Relaxed structures: I41/amd Sn(100) on Pnnm CrB4(100)

5 cells of Sn(100) on 6 of CrB4(100), with [01-2] along [001]; the film is strained by +1.7% and −1.6% in the plane and −0.2% along its normal. The learned potential PET-MAD placed the film on the substrate, for up to three pairs of terminations. DFT then relaxed up to 6 Å on each side of the interface, with the rest of the substrate held and the rest of the film rigid, and the same atoms of each slab alone.

The interface (B120Cr30Sn40), relaxed in r2SCAN+rVV10:
190
Lattice="-8.5354 0 0 -2.8451 -10.9032 0 0 0 34.56" pbc="T T F"
B -9.96 -10.072 6.732
B -7.115 -10.072 6.732
B -4.27 -10.072 6.732
B -7.115 -4.62 6.732
B -4.27 -4.62 6.732
B -1.425 -4.62 6.732
B -8.539 -9.155 6.814
B -5.694 -9.155 6.814
B -2.849 -9.155 6.814
B -8.539 -3.704 6.814
B -5.694 -3.704 6.814
B -2.849 -3.704 6.814
B -9.961 -6.57 6.991
B -7.115 -6.57 6.991
B -4.27 -6.57 6.991
B -7.115 -1.119 6.991
B -4.27 -1.119 6.991
B -1.425 -1.119 6.991
B -8.539 -7.504 7.228
B -5.694 -7.504 7.228
B -2.849 -7.504 7.228
B -8.539 -2.052 7.228
B -5.694 -2.052 7.228
B -2.849 -2.052 7.228
Cr -8.537 -5.465 7.96
Cr -5.691 -5.465 7.96
Cr -2.846 -5.465 7.96
Cr -8.536 -0.013 7.96
Cr -5.691 -0.013 7.96
Cr -2.846 -0.013 7.96
B -8.535 -8.874 8.742
B -5.69 -8.874 8.742
B -2.845 -8.874 8.742
B -8.535 -3.423 8.742
B -5.69 -3.423 8.742
B -2.845 -3.423 8.742
B -8.535 -7.192 9.087
B -5.689 -7.192 9.087
B -2.844 -7.192 9.087
B -8.535 -1.74 9.087
B -5.689 -1.74 9.087
B -2.844 -1.74 9.087
B -9.958 -9.904 9.291
B -7.113 -9.904 9.291
B -4.268 -9.904 9.291
B -7.113 -4.452 9.291
B -4.268 -4.452 9.291
B -1.423 -4.452 9.291
B -9.959 -6.173 9.605
B -7.114 -6.173 9.605
B -4.269 -6.173 9.605
B -7.114 -0.722 9.605
B -4.269 -0.722 9.605
B -1.424 -0.722 9.605
Cr -9.959 -8.175 10.355
Cr -7.114 -8.175 10.355
Cr -4.269 -8.175 10.355
Cr -7.114 -2.724 10.355
Cr -4.269 -2.724 10.355
Cr -1.424 -2.724 10.355
B -9.958 -10.186 11.125
B -7.113 -10.186 11.125
B -4.268 -10.186 11.125
B -7.113 -4.734 11.125
B -4.268 -4.734 11.125
B -1.423 -4.734 11.125
B -9.958 -6.434 11.417
B -7.113 -6.434 11.417
B -4.268 -6.434 11.417
B -7.113 -0.982 11.417
B -4.268 -0.982 11.417
B -1.423 -0.982 11.417
B -8.535 -9.16 11.649
B -5.69 -9.16 11.649
B -2.845 -9.16 11.649
B -8.535 -3.708 11.649
B -5.69 -3.708 11.649
B -2.845 -3.708 11.649
B -8.535 -7.46 11.942
B -5.69 -7.46 11.942
B -2.845 -7.46 11.942
B -8.535 -2.009 11.942
B -5.69 -2.009 11.942
B -2.845 -2.009 11.942
Cr -8.535 -5.452 12.71
Cr -5.69 -5.452 12.71
Cr -2.845 -5.452 12.71
Cr -5.69 0 12.71
Cr -2.845 0 12.71
Cr 0 0 12.71
B -8.534 -8.909 13.496
B -5.69 -8.909 13.498
B -2.849 -8.909 13.498
B -8.54 -3.458 13.487
B -5.687 -3.455 13.485
B -2.845 -3.457 13.497
B -8.532 -7.202 13.775
B -5.688 -7.2 13.779
B -2.847 -7.202 13.775
B -8.543 -1.752 13.766
B -2.847 -1.751 13.78
B -5.685 -1.75 13.768
B -7.112 -4.481 14.033
B -9.962 -9.937 14.068
B -7.113 -9.941 14.075
B -4.269 -9.939 14.073
B -4.264 -4.484 14.056
B -1.422 -4.487 14.064
B -7.116 -0.746 14.239
B -9.956 -6.192 14.273
B -7.109 -6.181 14.279
B -4.266 -6.184 14.28
B -4.272 -0.737 14.272
B -1.425 -0.74 14.266
Cr -9.961 -8.16 15.037
Cr -7.106 -8.16 15.045
Cr -4.271 -8.161 15.049
Cr -7.114 -2.708 15.005
Cr -4.273 -2.713 15.05
Cr -1.418 -2.716 15.05
B -7.103 -4.692 15.893
B -4.255 -4.667 15.93
B -9.975 -10.082 15.979
B -7.121 -10.124 15.96
B -4.276 -10.115 15.961
B -1.414 -4.651 15.977
B -7.128 -0.912 16.127
B -9.945 -6.379 16.177
B -7.092 -6.414 16.189
B -4.263 -6.395 16.194
B -4.283 -0.959 16.205
B -1.437 -0.955 16.175
B -8.538 -9.121 16.402
B -5.697 -9.136 16.437
B -2.861 -9.113 16.425
B -8.513 -3.68 16.384
B -5.698 -3.681 16.367
B -2.849 -3.678 16.429
B -8.53 -7.359 16.484
B -5.675 -7.368 16.514
B -2.835 -7.351 16.514
B -8.525 -1.903 16.471
B -5.724 -1.902 16.473
B -2.855 -1.915 16.504
Cr -8.485 -5.456 17.409
Cr -5.676 -5.427 17.38
Cr -2.84 -5.437 17.405
Cr -2.854 -0.056 17.398
Cr -5.728 -0.028 17.406
Cr -0.024 -0.037 17.386
Sn -7.123 -2.973 18.512
Sn -8.554 -8.282 18.716
Sn -5.59 -8.748 18.928
Sn -2.895 -7.787 18.922
Sn -4.252 -4.111 19.274
Sn -1.42 -1.388 19.289
Sn -1.317 -4.375 19.397
Sn -4.376 -1.137 19.38
Sn -10.133 -10.586 19.616
Sn -6.904 -6.066 19.627
Sn -7.268 -2.957 21.969
Sn -5.556 -9.484 22.102
Sn -3.272 -7.389 22.059
Sn -9.582 -5.194 22.213
Sn -1.259 -1.242 22.231
Sn -8.08 -7.819 22.265
Sn -5.766 -5.598 22.276
Sn -3.514 -3.51 22.292
Sn -4.937 -0.886 22.256
Sn -10.265 -9.997 22.39
Sn -11.153 -10.814 25.194
Sn -4.866 -8.871 25.192
Sn -8.877 -8.633 25.194
Sn -2.589 -6.69 25.192
Sn -6.601 -6.453 25.194
Sn -8.849 -4.509 25.192
Sn -4.325 -4.272 25.194
Sn -6.573 -2.329 25.192
Sn -2.049 -2.092 25.194
Sn -4.297 -0.148 25.192
Sn -10.159 -9.848 27.934
Sn -5.854 -9.814 27.945
Sn -7.883 -7.667 27.934
Sn -3.577 -7.633 27.945
Sn -9.837 -5.452 27.945
Sn -5.607 -5.486 27.934
Sn -7.561 -3.272 27.945
Sn -3.331 -3.306 27.934
Sn -5.285 -1.091 27.945
Sn -1.055 -1.125 27.934

The strained slab of I41/amd Sn(100) alone (Sn40), relaxed in r2SCAN+rVV10:
40
Lattice="-8.5354 0 0 -2.8451 -10.9032 0 0 0 21.6" pbc="T T F"
Sn -9.034 -8.847 6.585
Sn -4.767 -8.848 6.601
Sn -6.758 -6.667 6.588
Sn -2.492 -6.668 6.599
Sn -8.75 -4.489 6.598
Sn -4.482 -4.484 6.587
Sn -6.473 -2.306 6.602
Sn -2.204 -2.307 6.586
Sn -8.465 -0.124 6.581
Sn -4.198 -0.125 6.603
Sn -10.236 -9.996 9.307
Sn -5.846 -9.883 9.325
Sn -7.96 -7.816 9.312
Sn -3.571 -7.701 9.324
Sn -5.685 -5.634 9.313
Sn -9.829 -5.521 9.321
Sn -3.406 -3.453 9.312
Sn -7.556 -3.339 9.324
Sn -1.13 -1.273 9.309
Sn -5.278 -1.16 9.326
Sn -4.902 -8.97 12.266
Sn -8.913 -8.733 12.268
Sn -2.626 -6.79 12.266
Sn -6.637 -6.553 12.268
Sn -8.885 -4.609 12.266
Sn -4.361 -4.372 12.268
Sn -6.609 -2.428 12.266
Sn -2.085 -2.191 12.268
Sn -4.333 -0.248 12.266
Sn -8.344 -0.011 12.268
Sn -10.195 -9.947 15.007
Sn -5.89 -9.913 15.019
Sn -7.919 -7.767 15.007
Sn -3.614 -7.733 15.019
Sn -9.873 -5.552 15.019
Sn -5.643 -5.586 15.007
Sn -7.597 -3.371 15.019
Sn -3.367 -3.405 15.007
Sn -5.321 -1.191 15.019
Sn -1.091 -1.225 15.007

The interface (B120Cr30Sn40), relaxed in r2SCAN+rVV10:
190
Lattice="-8.5354 0 0 -2.8451 -10.9032 0 0 0 35.84" pbc="T T F"
B -9.958 -6.765 7.028
B -7.113 -6.765 7.028
B -4.268 -6.765 7.028
B -7.113 -1.313 7.028
B -4.268 -1.313 7.028
B -1.423 -1.313 7.028
B -8.537 -7.612 7.311
B -5.692 -7.612 7.311
B -2.847 -7.612 7.311
B -8.537 -2.161 7.311
B -5.692 -2.161 7.311
B -2.847 -2.161 7.311
Cr -8.536 -5.497 7.846
Cr -5.691 -5.497 7.846
Cr -2.846 -5.497 7.846
Cr -8.536 -0.045 7.846
Cr -5.691 -0.045 7.846
Cr -2.846 -0.045 7.846
B -8.535 -8.864 8.63
B -5.69 -8.864 8.63
B -2.845 -8.864 8.63
B -8.535 -3.412 8.63
B -5.69 -3.412 8.63
B -2.845 -3.412 8.63
B -8.534 -7.175 9.025
B -5.689 -7.175 9.025
B -2.844 -7.175 9.025
B -8.534 -1.724 9.025
B -5.689 -1.724 9.025
B -2.844 -1.724 9.025
B -9.957 -9.855 9.07
B -7.112 -9.855 9.07
B -4.267 -9.855 9.07
B -7.112 -4.403 9.07
B -4.267 -4.403 9.07
B -1.422 -4.403 9.07
B -9.959 -6.134 9.481
B -7.114 -6.134 9.481
B -4.269 -6.134 9.481
B -7.114 -0.682 9.481
B -4.269 -0.682 9.481
B -1.424 -0.682 9.481
Cr -9.959 -8.174 10.304
Cr -7.114 -8.174 10.304
Cr -4.269 -8.174 10.304
Cr -7.114 -2.723 10.304
Cr -4.269 -2.723 10.304
Cr -1.424 -2.723 10.304
B -9.958 -10.184 10.993
B -7.113 -10.184 10.993
B -4.268 -10.184 10.993
B -7.113 -4.733 10.993
B -4.268 -4.733 10.993
B -1.422 -4.733 10.993
B -9.957 -6.425 11.321
B -7.112 -6.425 11.321
B -4.267 -6.425 11.321
B -7.112 -0.974 11.321
B -4.267 -0.974 11.321
B -1.422 -0.974 11.321
B -8.535 -9.16 11.543
B -5.69 -9.16 11.543
B -2.845 -9.16 11.543
B -8.535 -3.708 11.543
B -5.69 -3.708 11.543
B -2.845 -3.708 11.543
B -8.535 -7.46 11.835
B -5.69 -7.46 11.835
B -2.845 -7.46 11.835
B -8.535 -2.009 11.835
B -5.69 -2.009 11.835
B -2.845 -2.009 11.835
Cr -8.535 -5.452 12.603
Cr -5.69 -5.452 12.603
Cr -2.845 -5.452 12.603
Cr -5.69 0 12.603
Cr -2.845 0 12.603
Cr 0 0 12.603
B -8.535 -8.895 13.371
B -5.69 -8.895 13.371
B -2.845 -8.895 13.371
B -8.535 -3.443 13.371
B -5.69 -3.443 13.371
B -2.845 -3.443 13.371
B -8.534 -7.19 13.674
B -5.694 -7.19 13.672
B -2.843 -7.189 13.674
B -8.531 -1.738 13.673
B -5.691 -1.737 13.676
B -2.849 -1.738 13.672
B -9.958 -9.931 13.894
B -7.114 -9.93 13.893
B -4.266 -9.929 13.884
B -7.112 -4.476 13.889
B -4.269 -4.475 13.885
B -1.42 -4.478 13.882
B -9.953 -6.168 14.216
B -7.112 -6.167 14.22
B -4.27 -6.168 14.212
B -7.111 -0.716 14.226
B -4.272 -0.715 14.223
B -1.42 -0.717 14.214
Cr -9.955 -8.183 14.925
Cr -7.111 -8.181 14.931
Cr -4.27 -8.184 14.931
Cr -7.108 -2.729 14.932
Cr -4.272 -2.728 14.925
Cr -1.417 -2.732 14.926
B -9.961 -10.226 15.743
B -7.118 -10.231 15.747
B -4.269 -10.233 15.734
B -7.108 -4.777 15.738
B -4.266 -4.779 15.734
B -1.418 -4.781 15.713
B -9.951 -6.484 16.132
B -7.112 -6.478 16.133
B -4.268 -6.477 16.103
B -4.277 -1.027 16.134
B -1.424 -1.029 16.107
B -8.536 -9.188 16.186
B -5.689 -9.202 16.167
B -2.851 -9.19 16.173
B -8.53 -3.747 16.167
B -5.688 -3.746 16.176
B -2.846 -3.747 16.153
B -7.109 -1.029 16.15
B -8.531 -7.49 16.543
B -5.7 -7.505 16.529
B -2.833 -7.497 16.509
B -8.524 -2.053 16.531
B -2.861 -2.055 16.518
B -5.689 -2.054 16.559
Cr -5.672 -10.854 17.386
Cr -8.555 -10.815 17.411
Cr -2.849 -10.83 17.41
Cr -8.536 -5.373 17.383
Cr -5.677 -5.385 17.404
Cr -2.815 -5.383 17.355
B -5.737 -8.779 17.847
B -2.857 -8.744 17.846
B -8.511 -3.336 17.849
B -2.89 -3.338 17.83
B -8.515 -8.733 17.869
B -5.654 -3.318 17.855
B -4.272 -9.524 18.399
B -9.977 -9.447 18.409
B -1.425 -4.113 18.38
B -7.119 -9.432 18.53
B -4.256 -4.11 18.453
B -7.092 -4.01 18.465
Sn -1.431 -1.672 19.106
Sn -4.142 -6.986 19.177
Sn -4.432 -0.766 19.688
Sn -6.955 -6.003 19.799
Sn -7.372 -0.253 19.986
Sn -1.649 -5.572 20.244
Sn -8.915 -8.285 20.282
Sn -5.451 -9.442 20.523
Sn -7.08 -3.115 20.734
Sn -4.099 -3.669 20.779
Sn -1.872 -2.026 22.1
Sn -6.755 -6.471 22.855
Sn -11.108 -10.788 22.954
Sn -8.847 -4.338 23.223
Sn -4.075 -0.142 23.17
Sn -8.879 -8.773 23.279
Sn -4.734 -8.715 23.369
Sn -2.435 -6.6 23.352
Sn -4.568 -4.559 23.497
Sn -6.362 -2.155 23.505
Sn -10.324 -9.992 26.184
Sn -5.8 -9.755 26.186
Sn -8.048 -7.811 26.184
Sn -3.524 -7.574 26.186
Sn -5.772 -5.631 26.184
Sn -9.784 -5.394 26.186
Sn -3.496 -3.45 26.184
Sn -7.507 -3.213 26.186
Sn -1.22 -1.27 26.184
Sn -5.231 -1.032 26.186
Sn -9.036 -8.755 28.937
Sn -4.807 -8.789 28.926
Sn -6.76 -6.574 28.937
Sn -2.53 -6.608 28.926
Sn -8.79 -4.427 28.926
Sn -4.484 -4.393 28.937
Sn -6.514 -2.247 28.926
Sn -2.208 -2.212 28.937
Sn -4.237 -0.066 28.926
Sn -8.467 -0.032 28.937

The interface (B120Cr30Sn40), relaxed in r2SCAN+rVV10:
190
Lattice="-8.5354 0 0 -2.8451 -10.9032 0 0 0 34.56" pbc="T T F"
Cr -9.955 -8.149 6.501
Cr -7.11 -8.149 6.501
Cr -4.265 -8.149 6.501
Cr -7.11 -2.698 6.501
Cr -4.265 -2.698 6.501
Cr -1.42 -2.698 6.501
B -9.957 -10.083 7.356
B -7.112 -10.083 7.356
B -4.267 -10.083 7.356
B -7.112 -4.631 7.356
B -4.267 -4.631 7.356
B -1.422 -4.631 7.356
B -9.959 -6.363 7.46
B -7.113 -6.363 7.46
B -4.268 -6.363 7.46
B -7.113 -0.911 7.46
B -4.268 -0.911 7.46
B -1.423 -0.911 7.46
B -8.533 -9.122 7.646
B -5.688 -9.122 7.646
B -2.843 -9.122 7.646
B -8.533 -3.67 7.646
B -5.688 -3.67 7.646
B -2.843 -3.67 7.646
B -8.533 -7.341 7.887
B -5.688 -7.341 7.887
B -2.843 -7.341 7.887
B -8.533 -1.889 7.887
B -5.688 -1.889 7.887
B -2.843 -1.889 7.887
Cr -8.535 -10.875 8.836
Cr -5.69 -10.875 8.836
Cr -2.845 -10.875 8.836
Cr -8.535 -5.424 8.836
Cr -5.69 -5.424 8.836
Cr -2.845 -5.424 8.836
B -8.534 -8.927 9.656
B -5.689 -8.927 9.656
B -2.844 -8.927 9.656
B -8.534 -3.475 9.656
B -5.689 -3.475 9.656
B -2.844 -3.475 9.656
B -8.535 -7.221 9.807
B -5.69 -7.221 9.807
B -2.844 -7.221 9.807
B -8.535 -1.77 9.807
B -5.69 -1.77 9.807
B -2.845 -1.77 9.807
B -9.957 -9.926 10.107
B -7.111 -9.926 10.107
B -4.266 -9.926 10.107
B -7.111 -4.474 10.107
B -4.266 -4.474 10.107
B -1.421 -4.474 10.107
B -9.959 -6.192 10.382
B -7.114 -6.192 10.382
B -4.269 -6.192 10.382
B -7.114 -0.74 10.382
B -4.269 -0.74 10.382
B -1.423 -0.74 10.382
Cr -9.958 -8.177 11.161
Cr -7.113 -8.177 11.161
Cr -4.268 -8.177 11.161
Cr -7.113 -2.726 11.161
Cr -4.268 -2.726 11.161
Cr -1.423 -2.726 11.161
B -9.958 -10.186 11.929
B -7.113 -10.186 11.929
B -4.268 -10.186 11.929
B -7.113 -4.734 11.929
B -4.268 -4.734 11.929
B -1.423 -4.734 11.929
B -9.958 -6.434 12.222
B -7.113 -6.434 12.222
B -4.268 -6.434 12.222
B -7.113 -0.982 12.222
B -4.268 -0.982 12.222
B -1.423 -0.982 12.222
B -8.535 -9.16 12.453
B -5.69 -9.16 12.453
B -2.845 -9.16 12.453
B -8.535 -3.708 12.453
B -5.69 -3.708 12.453
B -2.845 -3.708 12.453
B -8.535 -7.46 12.746
B -5.69 -7.46 12.746
B -2.845 -7.46 12.746
B -8.535 -2.009 12.746
B -5.69 -2.009 12.746
B -2.845 -2.009 12.746
Cr -8.537 -10.898 13.537
Cr -5.685 -10.898 13.542
Cr -2.851 -10.896 13.547
Cr -8.536 -5.447 13.528
Cr -5.692 -5.445 13.524
Cr -2.841 -5.447 13.528
B -8.533 -8.89 14.271
B -5.69 -8.888 14.273
B -2.841 -8.886 14.275
B -8.537 -3.432 14.26
B -5.689 -3.433 14.264
B -2.852 -3.435 14.263
B -8.535 -7.186 14.573
B -5.68 -7.183 14.576
B -2.844 -7.181 14.582
B -8.534 -1.73 14.587
B -5.693 -1.731 14.592
B -2.853 -1.734 14.589
B -9.951 -9.913 14.8
B -7.111 -9.915 14.8
B -4.268 -9.905 14.796
B -7.117 -4.454 14.767
B -4.269 -4.467 14.789
B -1.419 -4.459 14.768
B -9.957 -6.16 15.112
B -7.109 -6.162 15.092
B -4.264 -6.154 15.116
B -7.115 -0.706 15.137
B -4.272 -0.71 15.124
B -1.428 -0.714 15.125
Cr -9.932 -8.196 15.88
Cr -7.094 -8.184 15.874
Cr -4.266 -8.178 15.896
Cr -7.125 -2.753 15.877
Cr -4.271 -2.755 15.895
Cr -1.44 -2.756 15.88
B -4.271 -4.759 16.627
B -1.46 -4.754 16.622
B -7.087 -4.744 16.635
B -9.945 -10.198 16.68
B -7.109 -10.196 16.659
B -4.254 -10.182 16.706
B -7.07 -6.434 16.946
B -10.006 -6.451 16.975
B -4.23 -6.433 16.998
B -7.12 -0.998 17.032
B -4.276 -0.993 17.043
B -1.418 -1.01 17.011
B -8.513 -9.19 17.119
B -2.834 -9.187 17.083
B -5.697 -3.754 17.13
B -2.853 -3.765 17.142
B -8.546 -3.748 17.076
B -5.693 -9.185 17.159
B -5.685 -7.454 17.337
B -2.826 -7.468 17.329
B -8.514 -7.445 17.283
B -8.545 -2.022 17.289
B -5.698 -2.013 17.287
B -2.856 -2.006 17.273
Sn -8.646 -5.519 18.883
Sn -4.57 -10.4 19.268
Sn -7.595 -8.8 19.395
Sn -5.28 -6.524 19.539
Sn -2.852 -3.898 19.531
Sn -5.976 -3.633 19.523
Sn -2.711 -8.078 19.622
Sn -8.756 -2.251 19.628
Sn -4.187 -1.11 19.636
Sn -9.836 -10.772 19.678
Sn -10.399 -7.327 22.397
Sn -4.132 -9.562 22.509
Sn -7.94 -9.104 22.476
Sn -5.681 -6.984 22.477
Sn -3.35 -4.719 22.467
Sn -5.843 -3.006 22.474
Sn -1.059 -2.586 22.519
Sn -8.095 -5.2 22.583
Sn -3.541 -0.785 22.57
Sn -7.344 -0.366 22.624
Sn -9.411 -10.512 25.462
Sn -4.887 -10.274 25.464
Sn -7.135 -8.331 25.462
Sn -2.611 -8.094 25.464
Sn -4.859 -6.15 25.462
Sn -8.87 -5.913 25.464
Sn -2.583 -3.97 25.462
Sn -6.594 -3.733 25.464
Sn -8.842 -1.789 25.462
Sn -4.318 -1.552 25.464
Sn -8.123 -9.274 28.215
Sn -3.893 -9.308 28.203
Sn -10.152 -7.127 28.203
Sn -5.847 -7.093 28.215
Sn -7.876 -4.947 28.203
Sn -3.571 -4.913 28.215
Sn -5.6 -2.766 28.203
Sn -1.294 -2.732 28.215
Sn -7.554 -0.551 28.215
Sn -3.324 -0.585 28.203
